Relaxed point defects in Hf2Ge (I4/mcm)

Each is one defect in a periodic cell, named by the atoms that it adds and removes. Nearby atoms may have rearranged, and its site needn't be the most stable one. Unless it was free, the lattice is the bulk crystal's, which may come from another functional.

One Hf vacancy (Ge16Hf31), relaxed in PBEsol:
47
Lattice="0 0 10.5019 6.5511 -6.5511 -5.251 6.5511 6.5511 5.251" pbc="T T T"
Ge 6.546 -6.532 -3.945
Hf 7.573 -4.31 -2.571
Hf 5.525 -4.301 0
Hf 7.57 -2.257 0
Hf 4.304 -1.018 0
Hf 10.848 -1.017 0
Ge 6.544 0.023 1.307
Hf 7.573 -4.31 2.571
Hf 5.517 -2.254 2.571
Hf 2.25 -1.025 2.625
Hf 8.802 -1.025 2.607
Hf 4.29 1.015 2.625
Hf 10.845 1.018 2.619
Hf 7.565 2.25 2.629
Ge 6.546 -6.532 3.945
Ge 3.295 -3.281 3.945
Ge 3.299 3.269 3.944
Ge 9.822 3.273 3.938
Ge 9.75 -3.251 3.953
Ge 6.576 -0.077 3.953
Hf 5.628 -4.199 5.251
Hf 4.292 -1.018 5.251
Hf 10.859 -1.024 5.251
Hf 2.258 1.028 5.251
Hf 8.803 1.032 5.251
Hf 5.549 2.215 5.251
Hf 7.563 4.294 5.251
Ge 9.75 -3.251 6.549
Ge 6.576 -0.077 6.549
Ge 3.295 -3.281 6.557
Ge 3.299 3.269 6.558
Ge 9.822 3.273 6.564
Hf 5.517 -2.254 7.931
Hf 2.25 -1.025 7.876
Hf 8.802 -1.025 7.895
Hf 4.29 1.015 7.876
Hf 10.845 1.018 7.883
Hf 7.565 2.25 7.873
Hf 5.526 4.29 7.88
Ge 6.544 0.023 9.195
Ge 6.548 6.546 9.189
Hf 2.258 1.017 10.502
Hf 8.81 1.021 10.502
Hf 5.49 2.274 10.502
Hf 7.569 4.288 10.502
Ge 6.548 6.546 11.814
Hf 5.526 4.29 13.124

One Ge vacancy (Ge15Hf32), relaxed in PBEsol:
47
Lattice="0 0 10.5019 6.5511 -6.5511 -5.251 6.5511 6.5511 5.251" pbc="T T T"
Hf 7.565 -4.322 -2.62
Ge 9.825 -3.274 -1.313
Hf 5.536 -4.3 -0.005
Hf 7.57 -2.261 -0.006
Hf 4.279 -1.01 -0.003
Hf 10.873 -1.014 -0.005
Ge 3.274 -3.274 1.313
Ge 6.551 0 1.313
Hf 7.567 -4.3 2.631
Hf 5.532 -2.261 2.632
Hf 2.229 -1.014 2.631
Hf 8.824 -1.01 2.629
Hf 4.279 1.01 2.629
Hf 10.873 1.014 2.631
Hf 7.57 2.261 2.632
Ge 3.278 -3.274 3.938
Ge 0 0 3.892
Ge 6.551 0 3.938
Ge 9.825 3.274 3.938
Hf 5.537 -4.322 5.246
Hf 7.561 -2.272 5.248
Hf 4.291 -1.019 5.245
Hf 10.851 -1.016 5.246
Hf 2.252 1.016 5.246
Hf 8.812 1.019 5.245
Hf 5.541 2.272 5.248
Hf 7.565 4.322 5.246
Ge 3.278 -3.278 6.564
Ge 0 0 6.564
Ge 6.551 0 6.564
Ge 3.278 3.278 6.564
Hf 5.541 -2.272 7.88
Hf 2.252 -1.016 7.882
Hf 8.812 -1.019 7.883
Hf 4.291 1.019 7.883
Hf 10.851 1.016 7.882
Hf 7.561 2.272 7.88
Hf 5.537 4.322 7.882
Ge 0 0 9.235
Ge 6.551 0 9.189
Ge 3.278 3.274 9.189
Hf 2.229 1.014 10.496
Hf 8.824 1.01 10.499
Hf 5.532 2.261 10.496
Hf 7.567 4.3 10.497
Ge 3.274 3.274 11.815
Hf 5.536 4.3 13.132
